Relaxed structures from a DFT study of Ru(EtCp)2 adsorbed on Ru(0001) precovered with 5.0 H per nm²

They can include metastable forms and reference structures, such as a clean host or a free molecule. Learned potentials proposed many of the starting structures, and made any amorphous part.

A slab (C14H26Ru101), relaxed in rev-vdW-DF2 with the first 50 atoms held:
141
Lattice="13.5531 0 0 -6.7765 11.7373 0 0 0 27.5" pbc="T T F"
Ru 0 1.565 6
Ru 2.711 1.565 6
Ru 5.421 1.565 6
Ru 8.132 1.565 6
Ru 10.842 1.565 6
Ru -1.355 3.912 6
Ru 1.355 3.912 6
Ru 4.066 3.912 6
Ru 6.777 3.912 6
Ru 9.487 3.912 6
Ru -2.711 6.26 6
Ru 0 6.26 6
Ru 2.711 6.26 6
Ru 5.421 6.26 6
Ru 8.132 6.26 6
Ru -4.066 8.607 6
Ru -1.355 8.607 6
Ru 1.355 8.607 6
Ru 4.066 8.607 6
Ru 6.776 8.607 6
Ru -5.421 10.955 6
Ru -2.711 10.955 6
Ru 0 10.955 6
Ru 2.711 10.955 6
Ru 5.421 10.955 6
Ru 1.355 0.782 8.138
Ru 4.066 0.782 8.138
Ru 6.777 0.782 8.138
Ru 9.487 0.782 8.138
Ru 12.198 0.782 8.138
Ru 0 3.13 8.138
Ru 2.711 3.13 8.138
Ru 5.421 3.13 8.138
Ru 8.132 3.13 8.138
Ru 10.843 3.13 8.138
Ru -1.355 5.477 8.138
Ru 1.355 5.477 8.138
Ru 4.066 5.477 8.138
Ru 6.777 5.477 8.138
Ru 9.487 5.477 8.138
Ru -2.711 7.825 8.138
Ru 0 7.825 8.138
Ru 2.711 7.825 8.138
Ru 5.421 7.825 8.138
Ru 8.132 7.825 8.138
Ru -4.066 10.172 8.138
Ru -1.355 10.172 8.138
Ru 1.355 10.172 8.138
Ru 4.066 10.172 8.138
Ru 6.777 10.172 8.138
Ru 0.003 1.566 10.274
Ru 2.709 1.569 10.27
Ru 5.42 1.566 10.283
Ru 8.136 1.564 10.273
Ru 10.84 1.565 10.275
Ru -1.35 3.914 10.274
Ru 1.356 3.918 10.256
Ru 4.063 3.91 10.264
Ru 6.775 3.917 10.267
Ru 9.491 3.914 10.271
Ru -2.706 6.258 10.269
Ru 0.002 6.254 10.259
Ru 2.711 6.26 10.273
Ru 5.422 6.257 10.267
Ru 8.128 6.258 10.272
Ru -4.065 8.607 10.259
Ru -1.352 8.601 10.27
Ru 1.354 8.609 10.272
Ru 4.067 8.609 10.278
Ru 6.782 8.605 10.27
Ru -5.416 10.963 10.265
Ru -2.712 10.96 10.271
Ru 0.002 10.953 10.278
Ru 2.713 10.96 10.251
Ru 5.422 10.95 10.269
Ru 1.35 0.775 12.336
Ru 0.022 3.136 12.349
Ru 2.696 3.14 12.349
Ru -1.345 5.478 12.328
Ru 1.346 5.478 12.333
Ru 6.776 5.473 12.33
Ru 9.491 5.456 12.32
Ru 0.032 7.799 12.341
Ru 4.056 10.2 12.35
Ru 6.754 10.216 12.33
Ru 9.487 0.747 12.354
Ru 4.036 0.778 12.378
Ru 6.803 0.772 12.379
Ru 12.217 0.772 12.355
Ru 8.131 3.149 12.375
Ru 10.85 3.149 12.378
Ru 5.424 3.173 12.376
Ru 4.065 5.471 12.354
Ru -2.714 7.813 12.355
Ru 2.695 7.817 12.352
Ru 5.418 7.815 12.365
Ru 8.133 7.811 12.362
Ru -4.076 10.177 12.359
Ru -1.323 10.191 12.353
Ru 1.389 10.179 12.35
H -1.327 2.361 13.425
H 4.027 2.379 13.424
H 6.794 2.385 13.429
H 9.489 2.374 13.414
H 4.066 7.02 13.433
H 0.017 9.357 13.414
H 5.435 9.411 13.417
H -1.381 11.708 13.435
C -4.06 8.823 14.256
H -3.999 9.973 14.293
C -2.912 7.993 14.72
C 8.278 8.116 14.736
H -1.87 8.311 14.743
H 7.282 8.553 14.771
H 7.575 5.131 15.074
C -3.449 6.834 15.396
C 8.676 6.899 15.417
H -5.606 11.641 15.373
H 1.657 1.6 15.545
H 5.842 6.862 15.576
H -2.849 6.018 15.794
H 3.656 0.19 15.919
C 7.741 5.843 15.913
C 1.545 0.652 16.091
C 6.39 6.369 16.394
Ru -4.035 8.652 16.473
C 2.877 0.224 16.703
H 8.244 5.262 16.704
H 5.761 5.542 16.751
H 0.77 0.797 16.859
H 6.514 7.094 17.212
H 3.215 0.994 17.421
C -3.934 10.641 17.418
H -1.753 10.113 17.564
C -2.787 9.857 17.79
H 7.428 10.248 17.759
C -5.093 9.932 17.891
C -3.23 8.689 18.49
C -4.664 8.734 18.551
H -2.595 7.909 18.902
H 8.245 7.996 19.023

A slab (C14H26Ru101), relaxed in rev-vdW-DF2 with the first 50 atoms held:
141
Lattice="13.5531 0 0 -6.7765 11.7373 0 0 0 27.5" pbc="T T F"
Ru 0 1.565 6
Ru 2.711 1.565 6
Ru 5.421 1.565 6
Ru 8.132 1.565 6
Ru 10.842 1.565 6
Ru -1.355 3.912 6
Ru 1.355 3.912 6
Ru 4.066 3.912 6
Ru 6.777 3.912 6
Ru 9.487 3.912 6
Ru -2.711 6.26 6
Ru 0 6.26 6
Ru 2.711 6.26 6
Ru 5.421 6.26 6
Ru 8.132 6.26 6
Ru -4.066 8.607 6
Ru -1.355 8.607 6
Ru 1.355 8.607 6
Ru 4.066 8.607 6
Ru 6.776 8.607 6
Ru -5.421 10.955 6
Ru -2.711 10.955 6
Ru 0 10.955 6
Ru 2.711 10.955 6
Ru 5.421 10.955 6
Ru 1.355 0.782 8.138
Ru 4.066 0.782 8.138
Ru 6.777 0.782 8.138
Ru 9.487 0.782 8.138
Ru 12.198 0.782 8.138
Ru 0 3.13 8.138
Ru 2.711 3.13 8.138
Ru 5.421 3.13 8.138
Ru 8.132 3.13 8.138
Ru 10.843 3.13 8.138
Ru -1.355 5.477 8.138
Ru 1.355 5.477 8.138
Ru 4.066 5.477 8.138
Ru 6.777 5.477 8.138
Ru 9.487 5.477 8.138
Ru -2.711 7.825 8.138
Ru 0 7.825 8.138
Ru 2.711 7.825 8.138
Ru 5.421 7.825 8.138
Ru 8.132 7.825 8.138
Ru -4.066 10.172 8.138
Ru -1.355 10.172 8.138
Ru 1.355 10.172 8.138
Ru 4.066 10.172 8.138
Ru 6.777 10.172 8.138
Ru 0.001 1.564 10.272
Ru 2.71 1.569 10.257
Ru 5.419 1.562 10.279
Ru 8.132 1.57 10.268
Ru 10.846 1.559 10.26
Ru -1.359 3.913 10.269
Ru 1.358 3.906 10.266
Ru 4.064 3.911 10.257
Ru 6.778 3.91 10.272
Ru 9.487 3.908 10.271
Ru -2.709 6.258 10.282
Ru 0.006 6.262 10.274
Ru 2.706 6.264 10.277
Ru 5.422 6.269 10.265
Ru 8.137 6.263 10.279
Ru -4.066 8.605 10.275
Ru -1.355 8.605 10.25
Ru 1.357 8.602 10.274
Ru 4.073 8.604 10.257
Ru 6.773 8.604 10.252
Ru -5.421 10.953 10.266
Ru -2.709 10.958 10.274
Ru 0.005 10.953 10.278
Ru 2.71 10.953 10.275
Ru 5.422 10.956 10.28
Ru 4.047 0.757 12.344
Ru 2.687 3.125 12.331
Ru 8.154 3.12 12.33
Ru 6.789 5.481 12.347
Ru 5.418 7.872 12.318
Ru 8.134 7.86 12.344
Ru -1.368 10.148 12.35
Ru -4.059 10.171 12.337
Ru 1.377 0.766 12.375
Ru 6.784 0.778 12.367
Ru 9.487 0.801 12.376
Ru 12.193 0.791 12.374
Ru 5.418 3.115 12.355
Ru 10.843 3.12 12.353
Ru -0.009 3.153 12.351
Ru -1.329 5.467 12.354
Ru 1.35 5.468 12.351
Ru 4.067 5.481 12.352
Ru 9.499 5.47 12.37
Ru -2.697 7.848 12.352
Ru -0.021 7.838 12.351
Ru 2.722 7.845 12.353
Ru 1.361 10.143 12.357
Ru 4.068 10.137 12.357
Ru 6.792 10.142 12.353
H 5.394 0.005 13.419
H 8.14 0.007 13.419
H 10.837 0.021 13.423
H 1.379 2.356 13.43
H 10.848 4.673 13.434
H 1.352 7.057 13.409
H 9.46 7.058 13.418
H -6.748 11.716 13.415
C 5.217 4.803 14.25
H 4.239 5.415 14.287
C 5.249 3.404 14.748
C 6.498 5.411 14.699
H 6.724 6.479 14.704
H 4.391 2.732 14.784
H 7.061 1.162 15.123
C 6.507 3.175 15.43
C 7.259 4.392 15.384
H 2.032 4.521 15.425
H 0.642 5.597 15.641
H 8.262 4.535 15.777
H 2.715 6.928 15.945
C 6.941 1.852 15.981
H 9.082 2.208 16.132
C 1.499 5.145 16.161
Ru 5.385 4.774 16.466
H 6.121 1.429 16.586
C 2.408 6.226 16.741
C 8.243 1.896 16.773
H 1.103 4.481 16.945
H 8.484 0.901 17.17
C 3.634 5.702 17.433
H 1.838 6.833 17.469
H 4.99 7.496 17.453
H 8.177 2.596 17.621
C 4.821 6.457 17.731
H 3.136 3.552 17.885
C 3.84 4.377 17.956
C 5.742 5.615 18.436
C 5.133 4.321 18.572
H 6.724 5.904 18.801
H 5.571 3.454 19.061

A slab (C14H26Ru101), relaxed in rev-vdW-DF2 with the first 50 atoms held:
141
Lattice="13.5531 0 0 -6.7765 11.7373 0 0 0 27.5" pbc="T T F"
Ru 0 1.565 6
Ru 2.711 1.565 6
Ru 5.421 1.565 6
Ru 8.132 1.565 6
Ru 10.842 1.565 6
Ru -1.355 3.912 6
Ru 1.355 3.912 6
Ru 4.066 3.912 6
Ru 6.777 3.912 6
Ru 9.487 3.912 6
Ru -2.711 6.26 6
Ru 0 6.26 6
Ru 2.711 6.26 6
Ru 5.421 6.26 6
Ru 8.132 6.26 6
Ru -4.066 8.607 6
Ru -1.355 8.607 6
Ru 1.355 8.607 6
Ru 4.066 8.607 6
Ru 6.776 8.607 6
Ru -5.421 10.955 6
Ru -2.711 10.955 6
Ru 0 10.955 6
Ru 2.711 10.955 6
Ru 5.421 10.955 6
Ru 1.355 0.782 8.138
Ru 4.066 0.782 8.138
Ru 6.777 0.782 8.138
Ru 9.487 0.782 8.138
Ru 12.198 0.782 8.138
Ru 0 3.13 8.138
Ru 2.711 3.13 8.138
Ru 5.421 3.13 8.138
Ru 8.132 3.13 8.138
Ru 10.843 3.13 8.138
Ru -1.355 5.477 8.138
Ru 1.355 5.477 8.138
Ru 4.066 5.477 8.138
Ru 6.777 5.477 8.138
Ru 9.487 5.477 8.138
Ru -2.711 7.825 8.138
Ru 0 7.825 8.138
Ru 2.711 7.825 8.138
Ru 5.421 7.825 8.138
Ru 8.132 7.825 8.138
Ru -4.066 10.172 8.138
Ru -1.355 10.172 8.138
Ru 1.355 10.172 8.138
Ru 4.066 10.172 8.138
Ru 6.777 10.172 8.138
Ru 6.777 8.605 10.243
Ru -0.001 1.564 10.279
Ru 2.71 1.569 10.26
Ru 5.423 1.563 10.28
Ru 8.138 1.569 10.27
Ru 10.842 1.568 10.271
Ru -1.354 3.913 10.255
Ru 1.355 3.91 10.273
Ru 4.068 3.91 10.257
Ru 6.771 3.91 10.269
Ru 9.489 3.908 10.271
Ru -2.709 6.256 10.283
Ru 0.002 6.26 10.276
Ru 2.712 6.26 10.28
Ru 5.424 6.266 10.27
Ru 8.137 6.262 10.28
Ru -4.071 8.608 10.272
Ru -1.349 8.6 10.26
Ru 1.358 8.612 10.259
Ru 4.072 8.605 10.279
Ru 2.71 10.949 10.265
Ru -5.421 10.951 10.27
Ru -2.712 10.956 10.276
Ru -0.001 10.958 10.269
Ru 5.426 10.958 10.27
Ru 4.051 0.755 12.342
Ru 6.797 0.757 12.343
Ru 2.679 3.129 12.336
Ru 8.15 3.125 12.339
Ru 1.343 5.476 12.338
Ru 6.801 5.469 12.349
Ru 9.504 5.466 12.349
Ru 8.127 7.849 12.345
Ru 5.45 7.87 12.346
Ru -4.061 10.171 12.338
Ru -1.361 10.162 12.347
Ru 1.346 10.181 12.349
Ru 1.375 0.764 12.378
Ru 9.496 0.77 12.35
Ru 12.18 0.778 12.353
Ru 5.421 3.107 12.363
Ru 10.862 3.14 12.352
Ru -0.007 3.153 12.353
Ru -1.339 5.454 12.356
Ru 4.039 5.463 12.365
Ru -2.71 7.844 12.373
Ru 0.018 7.82 12.351
Ru 2.693 7.824 12.375
Ru 4.076 10.191 12.355
Ru 6.77 10.151 12.351
H 9.503 2.339 13.426
H 1.381 2.351 13.435
H -1.331 7.057 13.418
H 4.064 7.101 13.393
H 9.463 7.064 13.423
H 2.679 9.407 13.425
H -1.361 11.723 13.424
H 6.783 11.708 13.418
C 5.261 4.591 14.32
H 4.269 5.129 14.347
C 6.531 5.242 14.714
H 6.711 6.32 14.733
H 4.543 2.474 14.819
C 5.371 3.179 14.756
H 7.419 1.053 14.935
C 7.371 4.233 15.321
C 6.672 2.984 15.368
H 2.221 4.735 15.426
H 8.387 4.407 15.667
H 0.966 5.951 15.721
C 7.19 1.662 15.838
H 9.282 2.178 16.151
C 1.742 5.344 16.209
H 3.157 6.987 16.223
H 6.378 1.122 16.355
Ru 5.54 4.494 16.515
C 8.439 1.745 16.709
H 1.239 4.656 16.905
C 2.753 6.239 16.926
H 8.744 0.742 17.039
H 8.262 2.364 17.602
C 3.896 5.506 17.568
H 2.233 6.818 17.712
H 3.151 3.39 17.783
H 5.445 7.121 17.792
C 3.942 4.118 17.948
C 5.155 6.084 17.954
C 5.21 3.849 18.562
C 5.963 5.071 18.566
H 5.538 2.891 18.957
H 6.966 5.206 18.964

A slab (C14H26Ru101), relaxed in rev-vdW-DF2 with the first 50 atoms held:
141
Lattice="13.5531 0 0 -6.7765 11.7373 0 0 0 27.5" pbc="T T F"
Ru 0 1.565 6
Ru 2.711 1.565 6
Ru 5.421 1.565 6
Ru 8.132 1.565 6
Ru 10.842 1.565 6
Ru -1.355 3.912 6
Ru 1.355 3.912 6
Ru 4.066 3.912 6
Ru 6.777 3.912 6
Ru 9.487 3.912 6
Ru -2.711 6.26 6
Ru 0 6.26 6
Ru 2.711 6.26 6
Ru 5.421 6.26 6
Ru 8.132 6.26 6
Ru -4.066 8.607 6
Ru -1.355 8.607 6
Ru 1.355 8.607 6
Ru 4.066 8.607 6
Ru 6.776 8.607 6
Ru -5.421 10.955 6
Ru -2.711 10.955 6
Ru 0 10.955 6
Ru 2.711 10.955 6
Ru 5.421 10.955 6
Ru 1.355 0.782 8.138
Ru 4.066 0.782 8.138
Ru 6.777 0.782 8.138
Ru 9.487 0.782 8.138
Ru 12.198 0.782 8.138
Ru 0 3.13 8.138
Ru 2.711 3.13 8.138
Ru 5.421 3.13 8.138
Ru 8.132 3.13 8.138
Ru 10.843 3.13 8.138
Ru -1.355 5.477 8.138
Ru 1.355 5.477 8.138
Ru 4.066 5.477 8.138
Ru 6.777 5.477 8.138
Ru 9.487 5.477 8.138
Ru -2.711 7.825 8.138
Ru 0 7.825 8.138
Ru 2.711 7.825 8.138
Ru 5.421 7.825 8.138
Ru 8.132 7.825 8.138
Ru -4.066 10.172 8.138
Ru -1.355 10.172 8.138
Ru 1.355 10.172 8.138
Ru 4.066 10.172 8.138
Ru 6.777 10.172 8.138
Ru -5.422 10.959 10.247
Ru 0.001 1.561 10.264
Ru 2.709 1.569 10.269
Ru 5.423 1.563 10.275
Ru 8.134 1.568 10.27
Ru 10.844 1.565 10.277
Ru -1.35 3.915 10.266
Ru 1.353 3.914 10.27
Ru 4.065 3.914 10.274
Ru 6.776 3.918 10.261
Ru 9.486 3.909 10.279
Ru -2.709 6.257 10.261
Ru 0 6.254 10.269
Ru 2.716 6.259 10.257
Ru 5.423 6.253 10.269
Ru 8.13 6.258 10.269
Ru -4.067 8.615 10.268
Ru -1.352 8.604 10.284
Ru 1.354 8.605 10.279
Ru 4.068 8.604 10.283
Ru 6.777 8.607 10.283
Ru 2.711 10.948 10.257
Ru -2.717 10.952 10.272
Ru -0.001 10.957 10.263
Ru 5.426 10.954 10.271
Ru 1.349 0.773 12.33
Ru 9.488 0.773 12.348
Ru 12.209 0.791 12.336
Ru 8.104 3.104 12.341
Ru 10.863 3.105 12.343
Ru -1.328 5.473 12.341
Ru 4.068 5.481 12.334
Ru 6.746 5.459 12.325
Ru -4.1 10.22 12.343
Ru 6.79 10.198 12.345
Ru 4.051 0.794 12.377
Ru 6.8 0.794 12.353
Ru 0.001 3.102 12.352
Ru 2.704 3.138 12.351
Ru 5.436 3.153 12.356
Ru 1.373 5.493 12.352
Ru 9.483 5.462 12.353
Ru -2.69 7.802 12.362
Ru 0.017 7.796 12.359
Ru 2.711 7.788 12.359
Ru 5.415 7.801 12.351
Ru 8.115 7.823 12.356
Ru -1.35 10.177 12.399
Ru 1.367 10.178 12.372
Ru 4.076 10.19 12.373
H 5.428 0.007 13.422
H 9.491 2.341 13.423
H 4.049 2.368 13.429
H 0.004 4.684 13.424
H 0 9.379 13.424
H 2.717 9.412 13.421
H 5.453 9.423 13.415
H -2.733 9.457 13.384
C -3.934 6.97 14.345
H -2.908 7.434 14.369
C 9.406 5.554 14.721
H 10.179 4.786 14.769
H 5.475 7.272 14.838
C 8.395 7.692 14.751
H 8.296 8.778 14.803
C 8.08 5.447 15.291
C 7.464 6.739 15.327
H 7.627 4.515 15.623
C 6.071 7.073 15.76
H -2.38 9.703 15.771
H 5.255 5.065 15.953
H -0.678 10.097 16.057
H -0.921 7.647 16.283
H 6.083 8.029 16.31
Ru 9.31 6.782 16.533
C -1.585 9.699 16.533
C 5.377 5.977 16.559
H 4.373 6.303 16.864
C -1.337 8.293 17.076
H -1.878 10.395 17.333
H 5.947 5.717 17.465
H -1.932 5.467 17.741
C -2.551 7.628 17.66
C -2.685 6.225 17.948
H -0.56 8.335 17.862
H -4.008 9.315 17.979
C -3.777 8.257 18.073
C 9.582 5.994 18.538
C 8.902 7.256 18.611
H 9.192 5.034 18.867
H 7.905 7.426 19.01

A slab (C14H26Ru101), relaxed in rev-vdW-DF2 with the first 50 atoms held:
141
Lattice="13.5531 0 0 -6.7765 11.7373 0 0 0 27.5" pbc="T T F"
Ru 0 1.565 6
Ru 2.711 1.565 6
Ru 5.421 1.565 6
Ru 8.132 1.565 6
Ru 10.842 1.565 6
Ru -1.355 3.912 6
Ru 1.355 3.912 6
Ru 4.066 3.912 6
Ru 6.777 3.912 6
Ru 9.487 3.912 6
Ru -2.711 6.26 6
Ru 0 6.26 6
Ru 2.711 6.26 6
Ru 5.421 6.26 6
Ru 8.132 6.26 6
Ru -4.066 8.607 6
Ru -1.355 8.607 6
Ru 1.355 8.607 6
Ru 4.066 8.607 6
Ru 6.776 8.607 6
Ru -5.421 10.955 6
Ru -2.711 10.955 6
Ru 0 10.955 6
Ru 2.711 10.955 6
Ru 5.421 10.955 6
Ru 1.355 0.782 8.138
Ru 4.066 0.782 8.138
Ru 6.777 0.782 8.138
Ru 9.487 0.782 8.138
Ru 12.198 0.782 8.138
Ru 0 3.13 8.138
Ru 2.711 3.13 8.138
Ru 5.421 3.13 8.138
Ru 8.132 3.13 8.138
Ru 10.843 3.13 8.138
Ru -1.355 5.477 8.138
Ru 1.355 5.477 8.138
Ru 4.066 5.477 8.138
Ru 6.777 5.477 8.138
Ru 9.487 5.477 8.138
Ru -2.711 7.825 8.138
Ru 0 7.825 8.138
Ru 2.711 7.825 8.138
Ru 5.421 7.825 8.138
Ru 8.132 7.825 8.138
Ru -4.066 10.172 8.138
Ru -1.355 10.172 8.138
Ru 1.355 10.172 8.138
Ru 4.066 10.172 8.138
Ru 6.777 10.172 8.138
Ru 0 1.562 10.264
Ru 2.711 1.56 10.276
Ru 5.419 1.563 10.251
Ru 8.128 1.557 10.28
Ru 10.847 1.564 10.264
Ru -1.358 3.912 10.287
Ru 1.353 3.911 10.276
Ru 4.068 3.915 10.272
Ru 6.781 3.908 10.28
Ru 9.49 3.912 10.281
Ru -2.707 6.258 10.255
Ru 0.006 6.26 10.264
Ru 2.713 6.263 10.252
Ru 5.416 6.251 10.262
Ru 8.131 6.264 10.258
Ru -4.065 8.602 10.269
Ru -1.356 8.607 10.273
Ru 1.356 8.602 10.261
Ru 4.066 8.606 10.276
Ru 6.78 8.607 10.273
Ru -5.418 10.957 10.262
Ru -2.708 10.954 10.278
Ru 0.003 10.956 10.268
Ru 2.704 10.952 10.274
Ru 5.425 10.959 10.275
Ru 1.363 0.794 12.343
Ru 0.051 3.121 12.342
Ru 2.717 3.126 12.337
Ru 8.099 3.121 12.345
Ru 1.381 5.48 12.347
Ru 4.043 5.481 12.347
Ru 0.005 7.832 12.331
Ru 2.7 7.821 12.331
Ru 5.428 7.812 12.348
Ru 8.129 7.828 12.334
Ru 4.058 10.119 12.334
Ru 6.799 10.146 12.341
Ru 4.077 0.804 12.353
Ru 6.745 0.791 12.351
Ru 9.491 0.78 12.377
Ru 12.214 0.792 12.366
Ru 5.407 3.107 12.354
Ru 10.839 3.115 12.389
Ru -1.341 5.515 12.365
Ru 6.779 5.49 12.371
Ru 9.479 5.515 12.364
Ru -2.707 7.82 12.352
Ru 1.349 10.133 12.351
Ru -4.081 10.157 12.377
Ru -1.332 10.161 12.356
H 2.688 0.01 13.423
H 0.032 4.715 13.403
H 5.394 4.712 13.411
H 8.14 4.721 13.431
H -2.701 4.822 13.386
H -2.706 9.369 13.426
H 5.419 9.376 13.431
H 1.293 11.705 13.396
H 9.884 0.607 14.326
C 10.777 1.304 14.359
C 12.112 0.814 14.784
H 5.675 11.517 14.754
C 10.663 2.675 14.881
H 9.746 3.26 14.886
H -0.802 4.932 15.409
C -0.801 1.882 15.512
H 7.755 1.982 15.504
C -1.674 3.015 15.584
H 10.326 5.393 15.76
H 0.208 1.837 15.917
C -1.354 4.352 16.174
H 6.246 2.444 16.314
H 6.81 0.764 16.383
C 7.142 1.814 16.404
Ru 10.912 1.286 16.56
C -2.575 5.156 16.616
H 1.944 11.107 16.877
H -0.653 4.209 17.013
H -2.266 6.112 17.061
H 10.383 4.603 17.359
C 2.627 11.72 17.462
C 7.918 2.145 17.679
H 8.184 3.215 17.69
H 4.391 10.35 17.738
C 9.167 1.337 17.883
C 3.927 11.318 17.912
C 11.286 0.682 18.618
C 10.341 1.762 18.599
H 7.263 1.988 18.556
H 12.268 0.695 19.084
H 10.48 2.739 19.058

A slab (C14H26Ru101), relaxed in rev-vdW-DF2 with the first 50 atoms held:
141
Lattice="13.5531 0 0 -6.7765 11.7373 0 0 0 27.5" pbc="T T F"
Ru 0 1.565 6
Ru 2.711 1.565 6
Ru 5.421 1.565 6
Ru 8.132 1.565 6
Ru 10.842 1.565 6
Ru -1.355 3.912 6
Ru 1.355 3.912 6
Ru 4.066 3.912 6
Ru 6.776 3.912 6
Ru 9.487 3.912 6
Ru -2.711 6.26 6
Ru 0 6.26 6
Ru 2.711 6.26 6
Ru 5.421 6.26 6
Ru 8.132 6.26 6
Ru -4.066 8.607 6
Ru -1.355 8.607 6
Ru 1.355 8.607 6
Ru 4.066 8.607 6
Ru 6.776 8.607 6
Ru -5.421 10.955 6
Ru -2.711 10.955 6
Ru 0 10.955 6
Ru 2.711 10.955 6
Ru 5.421 10.955 6
Ru 1.355 0.782 8.138
Ru 4.066 0.782 8.138
Ru 6.776 0.782 8.138
Ru 9.487 0.782 8.138
Ru 12.198 0.782 8.138
Ru 0 3.13 8.138
Ru 2.711 3.13 8.138
Ru 5.421 3.13 8.138
Ru 8.132 3.13 8.138
Ru 10.842 3.13 8.138
Ru -1.355 5.477 8.138
Ru 1.355 5.477 8.138
Ru 4.066 5.477 8.138
Ru 6.776 5.477 8.138
Ru 9.487 5.477 8.138
Ru -2.711 7.825 8.138
Ru 0 7.825 8.138
Ru 2.711 7.825 8.138
Ru 5.421 7.825 8.138
Ru 8.132 7.825 8.138
Ru -4.066 10.172 8.138
Ru -1.355 10.172 8.138
Ru 1.355 10.172 8.138
Ru 4.066 10.172 8.138
Ru 6.776 10.172 8.138
Ru -2.707 6.259 10.249
Ru 0.001 1.561 10.26
Ru 2.71 1.561 10.276
Ru 5.42 1.563 10.252
Ru 8.126 1.555 10.277
Ru 10.846 1.563 10.264
Ru -1.356 3.914 10.278
Ru 1.356 3.91 10.274
Ru 4.067 3.914 10.272
Ru 6.778 3.908 10.278
Ru 9.489 3.912 10.275
Ru 0 6.257 10.272
Ru 2.714 6.264 10.252
Ru 5.414 6.253 10.263
Ru 8.135 6.262 10.264
Ru -4.066 8.604 10.267
Ru -1.356 8.609 10.27
Ru 1.356 8.603 10.264
Ru 4.066 8.608 10.276
Ru 6.779 8.607 10.276
Ru -5.418 10.958 10.263
Ru -2.708 10.955 10.276
Ru 0.002 10.958 10.268
Ru 2.704 10.952 10.277
Ru 5.424 10.957 10.276
Ru 1.361 0.792 12.344
Ru 0.044 3.132 12.333
Ru 2.718 3.125 12.338
Ru 8.107 3.134 12.336
Ru 1.378 5.483 12.345
Ru 4.043 5.482 12.349
Ru 0.021 7.837 12.331
Ru 2.703 7.822 12.332
Ru 8.115 7.835 12.334
Ru 4.057 10.126 12.34
Ru 6.798 10.15 12.343
Ru 4.077 0.807 12.353
Ru 6.742 0.789 12.351
Ru 9.494 0.779 12.382
Ru 12.217 0.791 12.36
Ru 5.407 3.107 12.354
Ru 10.841 3.123 12.366
Ru -1.348 5.49 12.364
Ru 6.78 5.494 12.368
Ru 9.482 5.492 12.364
Ru -2.707 7.826 12.373
Ru 5.426 7.813 12.351
Ru 1.347 10.139 12.353
Ru -4.079 10.156 12.374
Ru -1.334 10.16 12.354
H 2.687 0.011 13.42
H 0.032 4.705 13.406
H 5.394 4.713 13.411
H 8.146 4.715 13.441
H -2.713 6.259 13.45
H -2.706 9.37 13.439
H 5.419 9.383 13.433
H 1.307 11.712 13.399
H 9.839 0.836 14.319
C 10.77 1.495 14.289
C 12.074 0.952 14.755
C 10.715 2.889 14.794
H 9.824 3.513 14.802
H 5.587 11.638 14.752
H 7.765 2.298 15.403
H -0.684 5.062 15.381
C -0.802 2.001 15.479
C -1.623 3.172 15.526
H -3.103 5.588 15.731
H 0.196 1.913 15.904
C -1.259 4.491 16.134
H 6.262 2.83 16.179
H 6.757 1.13 16.278
C 7.13 2.166 16.293
Ru 10.871 1.504 16.502
C -2.454 5.332 16.582
H 1.834 11.406 16.829
H -0.569 4.312 16.975
H -2.112 6.278 17.025
H 10.492 4.798 17.328
C 9.309 0.269 17.41
C 7.896 2.483 17.578
H 8.198 3.544 17.584
H 4.248 10.584 17.723
C 9.114 1.637 17.808
C 3.815 11.569 17.878
H 7.223 2.355 18.446
C 10.295 2.034 18.529
C 11.204 0.925 18.571
H 12.181 0.914 19.046
H 10.461 3.013 18.975
